Relaxed surfaces of LiTe2ClO4 (P4/mmm)

Miller indices refer to the conventional cell with roughly a = 3.6 Å, c = 8.6 Å. A slab's termination, or an adsorbate's site, needn't be the most stable one. Unless it was free, the lattice is the bulk crystal's, which may come from another functional.

A (110) slab (5 Cl, 5 Li, 20 O and 10 Te atoms), relaxed in r2SCAN+rVV10 with the first 12 atoms held:
40
Lattice="5.0701 0 0 0 8.6926 0 0 0 26.9353" pbc="T T F"
O 1.268 1.39 12.2
O 3.803 1.39 12.2
O 1.268 7.303 12.2
O 3.803 7.303 12.2
Li 2.535 0 13.468
Te 0 2.291 13.468
Cl 2.535 4.346 13.468
Te 0 6.402 13.468
O 1.268 1.39 14.735
O 3.803 1.39 14.735
O 1.268 7.303 14.735
O 3.803 7.303 14.735
Li 4.018 0 6.908
O 5.001 1.48 7.117
O 5.001 7.212 7.117
Cl 2.591 4.346 8.259
Te 0.02 2.497 8.598
Te 0.02 6.196 8.598
O 1.314 1.471 9.638
O 3.798 1.494 9.648
O 1.314 7.222 9.638
O 3.798 7.199 9.648
Li 0.019 0 10.901
Te 2.539 2.323 10.954
Te 2.539 6.369 10.954
Cl 0.004 4.346 11.088
Cl 0.004 4.346 15.847
Li 0.019 0 16.035
Te 2.539 2.323 15.981
Te 2.539 6.369 15.981
O 1.314 1.471 17.297
O 3.798 1.494 17.287
O 1.314 7.222 17.297
O 3.798 7.199 17.287
Te 0.02 2.497 18.337
Te 0.02 6.196 18.337
Cl 2.591 4.346 18.677
O 5.001 1.48 19.819
O 5.001 7.212 19.819
Li 4.018 0 20.027

A (001) slab (4 Cl, 4 Li, 16 O and 8 Te atoms), relaxed in r2SCAN+rVV10 with the first 18 atoms held:
32
Lattice="5.0701 0 0 0 5.0701 0 0 0 31.6452" pbc="T T F"
Li 0 0 11.476
Li 2.535 2.535 11.476
O 1.268 1.268 12.866
O 3.803 1.268 12.866
O 1.268 3.803 12.866
O 3.803 3.803 12.866
Te 2.535 0 13.767
Te 0 2.535 13.767
Cl 0 0 15.823
Cl 2.535 2.535 15.823
Te 2.535 0 17.878
Te 0 2.535 17.878
O 1.268 1.268 18.779
O 3.803 1.268 18.779
O 1.268 3.803 18.779
O 3.803 3.803 18.779
Li 0 0 20.169
Li 2.535 2.535 20.169
Cl 0 0 7.341
Te 2.535 0 9.174
Te 0 2.535 9.174
O 1.281 1.281 10.084
O 3.789 1.281 10.084
O 1.281 3.789 10.084
O 3.789 3.789 10.084
O 1.254 1.254 21.561
O 3.816 1.254 21.561
O 1.254 3.816 21.561
O 3.816 3.816 21.561
Te 2.535 0 22.471
Te 0 2.535 22.471
Cl 2.535 2.535 24.304

A (110) slab (7 Cl, 7 Li, 28 O and 14 Te atoms), relaxed in r2SCAN+rVV10 with the first 20 atoms held:
56
Lattice="5.0701 0 0 0 8.6926 0 0 0 32.0055" pbc="T T F"
Li 2.535 0 13.468
Te 0 2.291 13.468
Cl 2.535 4.346 13.468
Te 0 6.402 13.468
O 1.268 1.39 14.735
O 3.803 1.39 14.735
O 1.268 7.303 14.735
O 3.803 7.303 14.735
Li 0 0 16.003
Te 2.535 2.291 16.003
Cl 0 4.346 16.003
Te 2.535 6.402 16.003
O 1.268 1.39 17.27
O 3.803 1.39 17.27
O 1.268 7.303 17.27
O 3.803 7.303 17.27
Li 2.535 0 18.538
Te 0 2.291 18.538
Cl 2.535 4.346 18.538
Te 0 6.402 18.538
Li 4.02 0 6.899
O 5.002 1.482 7.107
O 5.002 7.211 7.107
Cl 2.591 4.346 8.243
Te 0.021 2.498 8.588
Te 0.021 6.195 8.588
O 1.316 1.473 9.626
O 3.797 1.496 9.636
O 1.316 7.22 9.626
O 3.797 7.197 9.636
Li 0.018 0 10.885
Te 2.54 2.325 10.944
Te 2.54 6.368 10.944
Cl 0.004 4.346 11.088
O 1.26 1.391 12.18
O 3.805 1.388 12.186
O 1.26 7.301 12.18
O 3.805 7.305 12.186
O 1.26 1.391 19.826
O 3.805 1.388 19.82
O 1.26 7.301 19.826
O 3.805 7.305 19.82
Cl 0.004 4.346 20.918
Li 0.018 0 21.12
Te 2.54 2.325 21.062
Te 2.54 6.368 21.062
O 1.316 1.473 22.38
O 3.797 1.496 22.369
O 1.316 7.22 22.38
O 3.797 7.197 22.369
Te 0.021 2.498 23.417
Te 0.021 6.195 23.417
Cl 2.591 4.346 23.762
O 5.002 1.482 24.899
O 5.002 7.211 24.899
Li 4.02 0 25.106
